Relaxed structures from a DFT study of these cases:
- H2O adsorbed on a full inhibitor layer of trichloro(propyl)silane (bound by Si(nPr)Cl3 + H* → SiC3H7Cl2* + HCl; 2.5 per nm²) on amorphous HfO2 with 6.7 OH per nm²
- the reaction C3H7Cl2OSi* + H2O → C3H8Cl2OSi + OH* at a full inhibitor layer of trichloro(propyl)silane (bound by Si(nPr)Cl3 + H* → SiC3H7Cl2* + HCl; 2.5 per nm²) on amorphous HfO2 with 6.7 OH per nm²
- the reaction C3H7Cl2Si* + H2O → C3H8Cl2OSi + H* at a full inhibitor layer of trichloro(propyl)silane (bound by Si(nPr)Cl3 + H* → SiC3H7Cl2* + HCl; 2.5 per nm²) on amorphous HfO2 with 6.7 OH per nm²

They can include metastable forms and reference structures, such as a clean host or a free molecule. Learned potentials proposed many of the starting structures, and made any amorphous part.

A slab (9 C, 6 Cl, 32 H, 28 Hf, 63 O and 3 Si atoms), relaxed in r2SCAN+rVV10 with the first 49 atoms held:
141
Lattice="11.0452 0 0 -0.3012 10.8186 0 0 0 32.5" pbc="T T F"
H 3.936 6.808 6
O 4.147 7.473 6.655
H 0.503 1.544 7.021
H 2.618 3.776 7.005
O 1.034 0.885 7.479
O 1.971 3.436 7.627
H 6.892 8.544 7.691
O 1.544 9.102 7.869
O 9.528 8.735 8.066
Hf 3.057 7.979 8.209
H 4.377 10.627 8.22
O 2.018 6.307 8.3
O 4.565 9.685 8.312
O 6.901 8.257 8.61
Hf -0.088 9.996 8.559
O 10.165 4.413 8.75
Hf 2.333 1.742 8.914
O 4.261 1.958 8.916
Hf 1.026 4.792 8.981
H 6.879 6.044 8.958
O 9.872 0.572 9.287
O 6.962 5.309 9.578
O 7.571 2.533 9.751
Hf 8.725 8.243 9.782
O 1.72 0.124 9.932
Hf 5.617 9.168 10.042
O 1.548 3.061 10.13
Hf 8.717 4.309 10.109
O 3.958 7.954 10.117
Hf 5.618 2.347 10.356
O 9.403 6.454 10.389
O 10.53 9.066 10.431
O 5.564 0.263 10.567
Hf 8.797 1.012 10.78
O 7.66 9.826 10.836
O 0.983 5.385 10.872
O 5.046 4.194 10.951
O 6.887 7.56 10.973
O 9.74 2.813 11.216
Hf 6.206 5.764 11.69
O 1.466 8.172 11.661
Hf 0.733 10.249 11.7
Hf -0.152 6.857 11.828
Hf 0.517 3.438 11.92
O 7.726 4.499 11.956
O 4.279 2.079 12.061
O 6.846 1.814 12.203
Hf 3.387 7.977 12.179
O 5.192 9.052 12.168
O 9.951 0.161 12.269
O 0.979 1.467 12.331
O 4.172 6.112 12.329
Hf 5.15 0.302 12.647
O 10.294 5.04 12.589
O 2.8 10.177 12.563
Hf 7.383 8.698 12.747
Hf 4.018 4.011 12.75
O 9.407 8.098 12.772
O 2.095 3.819 13.171
O 6.76 6.874 13.477
O 6.673 10.453 13.507
Hf 7.477 3.126 13.619
O 5.753 4.226 13.615
O 0.461 9.901 13.724
O 0.386 6.885 13.9
Hf 10.789 1.065 13.988
O -0.067 3.15 14.187
O 3.04 8.107 14.229
O 8.858 1.725 14.263
O 4.395 0.194 14.556
Hf 10.208 5.148 14.57
Hf 10.157 8.586 14.727
O 8.268 4.695 14.78
O 7.974 8.772 14.818
Hf 2.242 10.088 14.755
H 5.751 4.918 14.877
O 3.205 5.139 14.994
Hf 7.926 0.125 15.147
O 1.587 1.204 15.08
O 6.557 1.863 15.097
Hf 1.847 3.326 15.171
Hf 1.955 6.792 15.348
O 3.863 2.839 15.415
Hf 7.406 6.708 15.405
O 9.646 10.519 15.381
O 9.459 6.842 15.599
O 0.781 5.068 15.736
O 5.826 5.364 15.801
O 1.026 8.608 15.843
Hf 4.972 1.312 16.134
O 6.434 7.865 16.746
O 6.252 10.671 16.699
Hf 4.203 4.646 16.781
H 6.17 9.708 16.91
O 3.143 10.629 16.86
O 3.103 6.499 17.071
H 5.727 7.46 17.261
Cl 10.5 2.869 17.42
O 2.294 3.703 17.38
H 0.053 10.731 17.425
O 5.12 2.842 17.579
H 3.229 6.987 17.893
H 9.743 8.671 17.878
Cl 8.058 5.277 18.022
H 1.133 8.55 18.255
H 8.842 10.13 18.328
Si 1.026 3.883 18.368
Si 2.85 10.179 18.383
C -0.036 10.344 18.443
H 5.507 2.842 18.463
O 5.065 5.447 18.486
C 9.725 9.53 18.559
Cl 0.456 5.843 18.685
C 1.189 9.5 18.798
Cl 4.207 8.715 18.99
H 0.207 0.396 19.103
Si 6.42 5.425 19.311
Cl 3.679 0.92 19.63
H 9.604 9.13 19.569
H 6.765 7.749 19.792
H 1.354 2.083 19.936
H 1.201 9.25 19.866
C 1.148 3.149 20.056
H 10.054 3.002 20.355
Cl 6.516 3.662 20.428
C 6.753 6.855 20.428
H 8.901 6.689 20.53
H 2.027 3.57 20.559
C 10.935 3.342 20.911
H 10.777 4.407 21.101
H 5.896 6.968 21.102
C 8.059 6.771 21.225
H 8.244 8.907 21.552
H 8.068 5.856 21.826
H 0.102 1.514 22.058
C 8.252 7.981 22.131
C -0.021 2.586 22.23
H 9.2 7.927 22.67
H 10.124 2.728 22.83
H 0.835 2.926 22.819
H 7.449 8.048 22.868

A slab (9 C, 6 Cl, 34 H, 28 Hf, 64 O and 3 Si atoms), relaxed in r2SCAN+rVV10 with the first 49 atoms held:
144
Lattice="11.0452 0 0 -0.3012 10.8186 0 0 0 32.5" pbc="T T F"
H 3.936 6.808 6
O 4.147 7.473 6.655
H 0.503 1.544 7.021
H 2.618 3.776 7.005
O 1.034 0.885 7.479
O 1.971 3.436 7.627
H 6.892 8.544 7.691
O 1.544 9.102 7.869
O 9.528 8.735 8.066
Hf 3.057 7.979 8.209
H 4.377 10.627 8.22
O 2.018 6.307 8.3
O 4.565 9.685 8.312
O 6.901 8.257 8.61
Hf -0.088 9.996 8.559
O 10.165 4.413 8.75
Hf 2.333 1.742 8.914
O 4.261 1.958 8.916
Hf 1.026 4.792 8.981
H 6.879 6.044 8.958
O 9.872 0.572 9.287
O 6.962 5.309 9.578
O 7.571 2.533 9.751
Hf 8.725 8.243 9.782
O 1.72 0.124 9.932
Hf 5.617 9.168 10.042
O 1.548 3.061 10.13
Hf 8.717 4.309 10.109
O 3.958 7.954 10.117
Hf 5.618 2.347 10.356
O 9.403 6.454 10.389
O 10.53 9.066 10.431
O 5.564 0.263 10.567
Hf 8.797 1.012 10.78
O 7.66 9.826 10.836
O 0.983 5.385 10.872
O 5.046 4.194 10.951
O 6.887 7.56 10.973
O 9.74 2.813 11.216
Hf 6.206 5.764 11.69
O 1.466 8.172 11.661
Hf 0.733 10.249 11.7
Hf -0.152 6.857 11.828
Hf 0.517 3.438 11.92
O 7.726 4.499 11.956
O 4.279 2.079 12.061
O 6.846 1.814 12.203
Hf 3.387 7.977 12.179
O 5.192 9.052 12.168
O 9.95 0.161 12.268
O 0.979 1.467 12.329
O 4.174 6.111 12.332
Hf 5.15 0.301 12.645
O 10.293 5.042 12.59
O 2.798 10.177 12.56
Hf 7.385 8.698 12.746
Hf 4.018 4.01 12.752
O 9.406 8.097 12.773
O 2.095 3.825 13.175
O 6.759 6.874 13.475
O 6.678 10.453 13.504
Hf 7.476 3.125 13.62
O 5.75 4.217 13.624
O 0.459 9.899 13.722
O 0.383 6.887 13.903
Hf 10.789 1.065 13.986
O -0.067 3.152 14.179
O 3.042 8.107 14.228
O 8.858 1.726 14.262
O 4.398 0.189 14.55
Hf 10.21 5.148 14.572
Hf 10.159 8.584 14.73
O 8.266 4.697 14.781
O 7.971 8.768 14.819
Hf 2.24 10.091 14.753
H 5.75 4.919 14.891
O 3.211 5.137 15.01
Hf 7.926 0.125 15.145
O 1.585 1.201 15.074
O 6.561 1.847 15.1
Hf 1.844 3.329 15.176
Hf 1.961 6.792 15.35
O 3.847 2.827 15.413
Hf 7.409 6.704 15.396
O 9.644 10.518 15.376
O 9.458 6.838 15.606
O 0.785 5.073 15.735
O 5.828 5.375 15.807
O 1.026 8.611 15.842
Hf 4.96 1.324 16.126
O 6.251 10.628 16.707
Hf 4.21 4.656 16.805
O 6.458 7.848 16.77
O 3.135 10.644 16.85
H 6.164 9.65 16.863
O 3.096 6.514 17.075
H 5.753 7.431 17.28
Cl 10.521 2.863 17.353
O 2.306 3.705 17.391
H 0.058 10.737 17.403
O 5.174 2.874 17.54
H 9.784 8.646 17.829
H 3.222 7.003 17.897
Cl 8.008 5.11 18.137
H 5.887 2.784 18.196
H 1.151 8.567 18.273
H 8.847 10.091 18.256
H 7.111 0.697 18.418
Si 1.017 3.868 18.356
Si 2.847 10.211 18.379
C -0.043 10.347 18.418
O 5.047 5.498 18.494
C 9.735 9.505 18.507
Cl 0.442 5.824 18.688
O 7.363 1.566 18.762
C 1.19 9.528 18.8
Cl 4.21 8.755 18.984
H 0.165 0.397 19.076
Si 6.373 5.5 19.369
H 9.601 9.104 19.515
Cl 3.696 0.97 19.592
H 6.816 7.859 19.588
H 7.257 1.525 19.717
H 1.329 2.046 19.904
H 1.197 9.294 19.871
C 1.078 3.101 20.033
H 9.976 2.878 20.186
C 6.761 7.04 20.315
H 8.904 6.861 20.465
H 1.909 3.543 20.597
Cl 6.316 3.932 20.738
C 10.806 3.23 20.809
H 10.601 4.283 21.018
H 5.903 7.255 20.964
C 8.051 6.993 21.139
H 8.213 9.147 21.346
H 8.043 6.118 21.797
H 11.006 1.374 21.913
C 8.234 8.254 21.975
C 10.835 2.436 22.109
H 9.184 8.243 22.514
H 9.893 2.53 22.652
H 7.432 8.353 22.71
H 0.593 2.783 22.764

A slab (9 C, 6 Cl, 34 H, 28 Hf, 64 O and 3 Si atoms), relaxed in r2SCAN+rVV10 with the first 49 atoms held:
144
Lattice="11.0452 0 0 -0.3012 10.8186 0 0 0 32.5" pbc="T T F"
H 3.936 6.808 6
O 4.147 7.473 6.655
H 0.503 1.544 7.021
H 2.618 3.776 7.005
O 1.034 0.885 7.479
O 1.971 3.436 7.627
H 6.892 8.544 7.691
O 1.544 9.102 7.869
O 9.528 8.735 8.066
Hf 3.057 7.979 8.209
H 4.377 10.627 8.22
O 2.018 6.307 8.3
O 4.565 9.685 8.312
O 6.901 8.257 8.61
Hf -0.088 9.996 8.559
O 10.165 4.413 8.75
Hf 2.333 1.742 8.914
O 4.261 1.958 8.916
Hf 1.026 4.792 8.981
H 6.879 6.044 8.958
O 9.872 0.572 9.287
O 6.962 5.309 9.578
O 7.571 2.533 9.751
Hf 8.725 8.243 9.782
O 1.72 0.124 9.932
Hf 5.617 9.168 10.042
O 1.548 3.061 10.13
Hf 8.717 4.309 10.109
O 3.958 7.954 10.117
Hf 5.618 2.347 10.356
O 9.403 6.454 10.389
O 10.53 9.066 10.431
O 5.564 0.263 10.567
Hf 8.797 1.012 10.78
O 7.66 9.826 10.836
O 0.983 5.385 10.872
O 5.046 4.194 10.951
O 6.887 7.56 10.973
O 9.74 2.813 11.216
Hf 6.206 5.764 11.69
O 1.466 8.172 11.661
Hf 0.733 10.249 11.7
Hf -0.152 6.857 11.828
Hf 0.517 3.438 11.92
O 7.726 4.499 11.956
O 4.279 2.079 12.061
O 6.846 1.814 12.203
Hf 3.387 7.977 12.179
O 5.192 9.052 12.168
O 9.949 0.159 12.272
O 0.977 1.464 12.331
O 4.173 6.112 12.33
Hf 5.158 0.306 12.646
O 10.293 5.04 12.591
O 2.799 10.176 12.564
Hf 7.383 8.698 12.746
Hf 4.019 4.012 12.753
O 9.405 8.099 12.772
O 2.097 3.806 13.168
O 6.762 6.872 13.48
O 6.68 10.453 13.505
Hf 7.479 3.125 13.622
O 5.753 4.222 13.624
O 0.462 9.899 13.725
O 0.38 6.887 13.897
Hf 10.791 1.061 13.992
O -0.068 3.148 14.183
O 3.046 8.105 14.224
O 8.861 1.724 14.267
O 4.4 0.199 14.55
Hf 10.202 5.149 14.572
Hf 10.158 8.584 14.726
Hf 2.25 10.089 14.746
O 8.262 4.697 14.784
O 7.972 8.772 14.822
H 5.763 4.911 14.886
O 3.213 5.121 14.979
Hf 7.93 0.125 15.149
O 1.587 1.201 15.08
O 6.56 1.857 15.092
Hf 1.845 3.322 15.168
Hf 1.96 6.788 15.336
O 3.857 2.825 15.437
Hf 7.392 6.724 15.41
O 9.65 10.513 15.395
O 9.451 6.845 15.598
O 0.788 5.069 15.724
O 5.831 5.36 15.812
O 1.035 8.596 15.841
Hf 4.984 1.297 16.142
O 6.338 7.901 16.694
O 6.253 10.656 16.692
Hf 4.203 4.624 16.767
O 3.151 10.629 16.839
H 6.159 9.682 16.867
O 3.126 6.489 17.038
H 5.62 7.482 17.182
Cl 10.463 2.918 17.395
O 2.285 3.698 17.389
O 5.17 2.853 17.556
H 3.155 7.014 17.849
H 0.441 9.583 17.772
H 0.715 0.476 18.098
Cl 8.055 5.497 18.073
Si 2.608 10.382 18.341
H 5.579 2.865 18.43
Si 1.015 3.883 18.377
O 5.041 5.421 18.51
C 0.777 10.336 18.493
Cl 0.466 5.861 18.663
Cl 3.443 8.657 19.181
H 9.255 9.524 19.169
Si 6.397 5.46 19.347
H 9.737 0.415 19.576
Cl 3.735 0.992 19.58
H 1.142 2.023 19.899
H 3.728 5.581 19.894
C 0.189 10.059 19.877
C 9.719 10.22 19.875
C 1.067 3.104 20.047
H 6.361 7.78 19.98
H 0.456 9.043 20.186
H 9.963 3.233 20.339
Cl 6.629 3.659 20.368
H 2.488 6.189 20.549
C 6.532 6.853 20.542
H 1.983 3.425 20.553
H 8.667 7.157 20.634
H 0.631 10.728 20.623
O 3.202 5.566 20.709
C 10.881 3.43 20.905
H 9.297 10.029 20.863
H 10.873 4.499 21.134
H 5.679 6.747 21.224
C 7.846 6.941 21.325
H 8.074 5.971 21.779
H 10.812 1.555 21.996
H 7.516 8.979 21.988
C 10.861 2.627 22.2
C 7.782 8.008 22.411
H 0.716 2.814 22.789
H 9.995 2.889 22.811
H 8.739 8.113 22.926
H 7.025 7.757 23.157

A slab (9 C, 6 Cl, 32 H, 28 Hf, 63 O and 3 Si atoms), relaxed in r2SCAN+rVV10 with the first 49 atoms held:
141
Lattice="11.0452 0 0 -0.3012 10.8186 0 0 0 32.5" pbc="T T F"
H 3.936 6.808 6
O 4.147 7.473 6.655
H 0.503 1.544 7.021
H 2.618 3.776 7.005
O 1.034 0.885 7.479
O 1.971 3.436 7.627
H 6.892 8.544 7.691
O 1.544 9.102 7.869
O 9.528 8.735 8.066
Hf 3.057 7.979 8.209
H 4.377 10.627 8.22
O 2.018 6.307 8.3
O 4.565 9.685 8.312
O 6.901 8.257 8.61
Hf -0.088 9.996 8.559
O 10.165 4.413 8.75
Hf 2.333 1.742 8.914
O 4.261 1.958 8.916
Hf 1.026 4.792 8.981
H 6.879 6.044 8.958
O 9.872 0.572 9.287
O 6.962 5.309 9.578
O 7.571 2.533 9.751
Hf 8.725 8.243 9.782
O 1.72 0.124 9.932
Hf 5.617 9.168 10.042
O 1.548 3.061 10.13
Hf 8.717 4.309 10.109
O 3.958 7.954 10.117
Hf 5.618 2.347 10.356
O 9.403 6.454 10.389
O 10.53 9.066 10.431
O 5.564 0.263 10.567
Hf 8.797 1.012 10.78
O 7.66 9.826 10.836
O 0.983 5.385 10.872
O 5.046 4.194 10.951
O 6.887 7.56 10.973
O 9.74 2.813 11.216
Hf 6.206 5.764 11.69
O 1.466 8.172 11.661
Hf 0.733 10.249 11.7
Hf -0.152 6.857 11.828
Hf 0.517 3.438 11.92
O 7.726 4.499 11.956
O 4.279 2.079 12.061
O 6.846 1.814 12.203
Hf 3.387 7.977 12.179
O 5.192 9.052 12.168
O 9.95 0.16 12.269
O 0.98 1.466 12.33
O 4.172 6.112 12.329
Hf 5.15 0.303 12.647
O 10.293 5.041 12.589
O 2.799 10.176 12.564
Hf 7.383 8.698 12.748
Hf 4.018 4.012 12.751
O 9.407 8.097 12.773
O 2.095 3.818 13.171
O 6.76 6.875 13.478
O 6.673 10.453 13.508
Hf 7.477 3.126 13.619
O 5.753 4.226 13.615
O 0.461 9.9 13.724
O 0.387 6.884 13.901
Hf 10.789 1.064 13.987
O -0.067 3.149 14.182
O 3.041 8.106 14.23
O 8.858 1.724 14.263
O 4.396 0.194 14.556
Hf 10.209 5.148 14.569
Hf 10.157 8.586 14.728
O 8.268 4.696 14.779
O 7.974 8.771 14.819
Hf 2.242 10.088 14.754
H 5.75 4.918 14.878
O 3.206 5.139 14.993
Hf 7.927 0.126 15.148
O 1.589 1.202 15.077
O 6.559 1.864 15.099
Hf 1.846 3.324 15.169
Hf 1.956 6.791 15.348
O 3.863 2.839 15.415
Hf 7.406 6.707 15.404
O 9.646 10.519 15.381
O 9.46 6.841 15.6
O 0.783 5.066 15.735
O 5.825 5.363 15.802
O 1.026 8.609 15.843
Hf 4.972 1.312 16.134
O 6.253 10.673 16.701
Hf 4.2 4.645 16.781
O 6.441 7.86 16.754
H 6.171 9.711 16.915
O 3.146 10.631 16.863
O 3.096 6.494 17.074
H 5.734 7.454 17.267
Cl 10.503 2.851 17.384
O 2.292 3.697 17.38
H 0.063 10.737 17.425
O 5.117 2.842 17.581
H 3.226 6.982 17.896
H 9.751 8.674 17.878
Cl 8.052 5.248 18.023
H 1.136 8.552 18.255
H 8.849 10.136 18.316
Si 1.015 3.867 18.358
Si 2.855 10.179 18.385
C -0.03 10.347 18.442
H 5.503 2.841 18.466
O 5.063 5.448 18.486
C 9.73 9.536 18.554
Cl 0.439 5.823 18.682
C 1.193 9.501 18.799
Cl 4.21 8.711 18.988
H 0.213 0.398 19.104
Si 6.417 5.419 19.311
Cl 3.687 0.916 19.637
H 9.603 9.141 19.566
H 6.772 7.744 19.781
H 1.362 2.062 19.922
H 1.203 9.249 19.866
C 1.112 3.119 20.042
H 10.018 2.884 20.264
Cl 6.498 3.663 20.438
C 6.761 6.853 20.421
H 8.909 6.681 20.51
H 1.956 3.569 20.579
C 10.863 3.258 20.852
H 10.655 4.315 21.041
H 5.908 6.971 21.099
C 8.072 6.768 21.21
H 8.258 8.906 21.528
H 8.081 5.856 21.815
H 0.067 1.435 21.998
C 8.275 7.981 22.109
C 10.934 2.499 22.171
H 9.229 7.932 22.636
H 10.004 2.597 22.734
H 0.703 2.873 22.797
H 7.482 8.052 22.857

A slab (6 C, 4 Cl, 26 H, 28 Hf, 63 O and 2 Si atoms), relaxed in r2SCAN+rVV10 with the first 49 atoms held:
129
Lattice="11.0452 0 0 -0.3012 10.8186 0 0 0 32.5" pbc="T T F"
H 3.936 6.808 6
O 4.147 7.473 6.655
H 0.503 1.544 7.021
H 2.618 3.776 7.005
O 1.034 0.885 7.479
O 1.971 3.436 7.627
H 6.892 8.544 7.691
O 1.544 9.102 7.869
O 9.528 8.735 8.066
Hf 3.057 7.979 8.209
H 4.377 10.627 8.22
O 2.018 6.307 8.3
O 4.565 9.685 8.312
O 6.901 8.257 8.61
Hf -0.088 9.996 8.559
O 10.165 4.413 8.75
Hf 2.333 1.742 8.914
O 4.261 1.958 8.916
Hf 1.026 4.792 8.981
H 6.879 6.044 8.958
O 9.872 0.572 9.287
O 6.962 5.309 9.578
O 7.571 2.533 9.751
Hf 8.725 8.243 9.782
O 1.72 0.124 9.932
Hf 5.617 9.168 10.042
O 1.548 3.061 10.13
Hf 8.717 4.309 10.109
O 3.958 7.954 10.117
Hf 5.618 2.347 10.356
O 9.403 6.454 10.389
O 10.53 9.066 10.431
O 5.564 0.263 10.567
Hf 8.797 1.012 10.78
O 7.66 9.826 10.836
O 0.983 5.385 10.872
O 5.046 4.194 10.951
O 6.887 7.56 10.973
O 9.74 2.813 11.216
Hf 6.206 5.764 11.69
O 1.466 8.172 11.661
Hf 0.733 10.249 11.7
Hf -0.152 6.857 11.828
Hf 0.517 3.438 11.92
O 7.726 4.499 11.956
O 4.279 2.079 12.061
O 6.846 1.814 12.203
Hf 3.387 7.977 12.179
O 5.192 9.052 12.168
O 9.952 0.161 12.268
O 0.979 1.467 12.335
O 4.17 6.109 12.33
Hf 5.147 0.302 12.649
O 10.292 5.035 12.589
O 2.798 10.179 12.565
Hf 7.378 8.697 12.745
Hf 4.027 4.012 12.765
O 9.403 8.092 12.78
O 2.098 3.826 13.163
O 6.732 6.882 13.467
O 6.677 10.452 13.503
Hf 7.474 3.12 13.618
O 5.759 4.222 13.643
O 0.46 9.896 13.722
O 0.388 6.879 13.893
Hf 10.79 1.06 13.99
O -0.063 3.144 14.195
O 3.046 8.109 14.223
O 8.86 1.721 14.269
O 4.404 0.175 14.561
Hf 10.221 5.14 14.57
Hf 10.163 8.579 14.734
O 8.271 4.698 14.798
O 7.956 8.756 14.824
Hf 2.243 10.086 14.754
H 5.777 4.893 14.972
O 3.214 5.134 14.999
Hf 7.928 0.115 15.147
O 1.586 1.193 15.086
O 6.56 1.846 15.091
Hf 1.859 3.323 15.165
Hf 1.967 6.782 15.33
O 3.86 2.816 15.402
Hf 7.438 6.684 15.375
O 9.643 10.507 15.378
O 9.477 6.827 15.604
O 0.788 5.066 15.733
O 1.028 8.605 15.835
O 5.865 5.352 15.881
Hf 4.971 1.318 16.134
O 6.277 10.686 16.725
Hf 4.192 4.649 16.829
O 3.178 10.625 16.874
O 3.106 6.539 17.046
O 6.759 7.674 16.973
H 6.213 9.767 17.052
O 2.261 3.675 17.343
H 0.181 10.78 17.442
Cl 10.421 2.936 17.51
O 5.154 2.843 17.564
H 6.221 7.204 17.618
H 3.193 7.071 17.843
H 9.762 8.797 17.911
H 1.167 8.558 18.25
H 8.951 10.308 18.348
Si 1.03 3.891 18.372
Si 2.926 10.155 18.396
H 5.496 2.967 18.454
C 0.076 10.399 18.462
C 9.796 9.658 18.586
O 4.766 5.17 18.669
Cl 0.466 5.851 18.698
C 1.261 9.494 18.812
Cl 4.32 8.69 18.95
H 0.37 0.454 19.12
H 4.548 5.916 19.227
H 9.649 9.276 19.6
Cl 3.781 0.872 19.659
H 1.508 2.103 19.906
H 1.257 9.228 19.875
C 1.275 3.161 20.046
H 10.234 2.906 20.536
H 2.181 3.61 20.472
C 0.091 3.311 21.005
H -0.108 4.37 21.186
H 0.516 1.528 22.165
C 0.343 2.595 22.327
H 1.225 2.999 22.828
H 10.538 2.699 23.004

A molecule (3 C, 2 Cl, 8 H, 1 O and 1 Si atoms), relaxed in r2SCAN+rVV10:
15
pbc="F F F"
O -2.829 -0.842 -0.933
Si -1.237 -1.136 -0.804
C 1.641 1.375 0.994
C 1.061 0.162 0.277
C -0.451 0.284 0.065
H 1.181 1.504 1.976
H 1.463 2.288 0.422
H 2.717 1.273 1.138
H 1.555 0.035 -0.69
H 1.276 -0.743 0.852
H -0.684 1.185 -0.514
H -0.964 0.397 1.028
Cl -0.417 -1.401 -2.669
Cl -0.925 -2.889 0.22
H -3.387 -1.491 -1.363

A slab (6 C, 4 Cl, 26 H, 28 Hf, 63 O and 2 Si atoms), relaxed in r2SCAN+rVV10 with the first 49 atoms held:
129
Lattice="11.0452 0 0 -0.3012 10.8186 0 0 0 32.5" pbc="T T F"
H 3.936 6.808 6
O 4.146 7.474 6.655
H 0.503 1.544 7.021
H 2.618 3.776 7.005
O 1.034 0.885 7.479
O 1.971 3.436 7.627
H 6.892 8.544 7.691
O 1.544 9.102 7.87
O 9.528 8.735 8.066
Hf 3.057 7.979 8.209
H 4.377 10.627 8.22
O 2.018 6.307 8.3
O 4.565 9.685 8.312
O 6.901 8.256 8.61
Hf -0.088 9.996 8.558
O 10.165 4.413 8.75
Hf 2.333 1.742 8.914
O 4.261 1.958 8.916
Hf 1.026 4.792 8.981
H 6.879 6.044 8.958
O 9.872 0.572 9.287
O 6.962 5.309 9.578
O 7.57 2.533 9.751
Hf 8.725 8.243 9.782
O 1.72 0.124 9.932
Hf 5.617 9.168 10.042
O 1.548 3.061 10.13
Hf 8.717 4.309 10.109
O 3.958 7.954 10.117
Hf 5.618 2.347 10.356
O 9.403 6.454 10.39
O 10.53 9.066 10.431
O 5.564 0.263 10.567
Hf 8.797 1.012 10.78
O 7.66 9.826 10.836
O 0.983 5.385 10.872
O 5.046 4.194 10.951
O 6.887 7.56 10.973
O 9.74 2.813 11.216
Hf 6.206 5.764 11.69
O 1.466 8.172 11.661
Hf 0.732 10.249 11.7
Hf -0.152 6.857 11.828
Hf 0.517 3.438 11.92
O 7.726 4.499 11.956
O 4.279 2.08 12.061
O 6.846 1.814 12.203
Hf 3.387 7.977 12.179
O 5.192 9.052 12.168
O 9.952 0.161 12.268
O 0.98 1.467 12.335
O 4.171 6.11 12.331
Hf 5.147 0.302 12.649
O 10.292 5.036 12.588
O 2.798 10.179 12.565
Hf 7.379 8.697 12.744
Hf 4.027 4.012 12.765
O 9.403 8.092 12.779
O 2.098 3.825 13.164
O 6.732 6.882 13.467
O 6.677 10.453 13.504
Hf 7.473 3.12 13.618
O 5.758 4.222 13.644
O 0.459 9.896 13.722
O 0.388 6.879 13.893
Hf 10.79 1.06 13.99
O -0.064 3.144 14.196
O 3.046 8.109 14.224
O 8.859 1.722 14.269
O 4.402 0.178 14.561
Hf 10.221 5.14 14.569
Hf 10.163 8.58 14.734
O 8.27 4.698 14.798
O 7.956 8.756 14.823
Hf 2.243 10.085 14.753
H 5.777 4.894 14.971
O 3.214 5.135 14.998
Hf 7.928 0.116 15.148
O 1.585 1.194 15.087
O 6.559 1.846 15.092
Hf 1.858 3.323 15.166
Hf 1.967 6.781 15.33
O 3.86 2.817 15.404
Hf 7.437 6.685 15.375
O 9.643 10.507 15.379
O 9.476 6.827 15.603
O 0.787 5.065 15.733
O 1.028 8.605 15.835
O 5.865 5.353 15.881
Hf 4.97 1.318 16.135
O 6.277 10.685 16.725
Hf 4.192 4.648 16.828
O 3.179 10.623 16.874
O 3.106 6.538 17.046
O 6.757 7.677 16.97
H 6.215 9.765 17.05
O 2.26 3.676 17.343
H 0.184 10.784 17.438
Cl 10.421 2.937 17.523
O 5.153 2.842 17.567
H 6.218 7.209 17.617
H 3.192 7.067 17.845
H 9.74 8.825 17.942
H 1.156 8.563 18.245
Si 1.032 3.896 18.374
Si 2.926 10.152 18.395
H 8.956 10.355 18.359
H 5.492 2.966 18.457
C 0.082 10.414 18.462
C 9.792 9.695 18.604
O 4.764 5.169 18.67
Cl 0.467 5.858 18.696
C 1.258 9.496 18.81
Cl 4.319 8.687 18.951
H 0.394 0.475 19.113
H 4.542 5.916 19.226
H 9.643 9.331 19.624
Cl 3.779 0.868 19.66
H 1.524 2.119 19.92
H 1.253 9.228 19.873
C 1.291 3.178 20.051
H 2.202 3.632 20.463
H 10.257 2.921 20.573
C 0.12 3.336 21.024
H -0.081 4.397 21.194
H 0.564 1.571 22.203
C 0.393 2.639 22.352
H 1.282 3.052 22.833
H 10.599 2.753 23.041
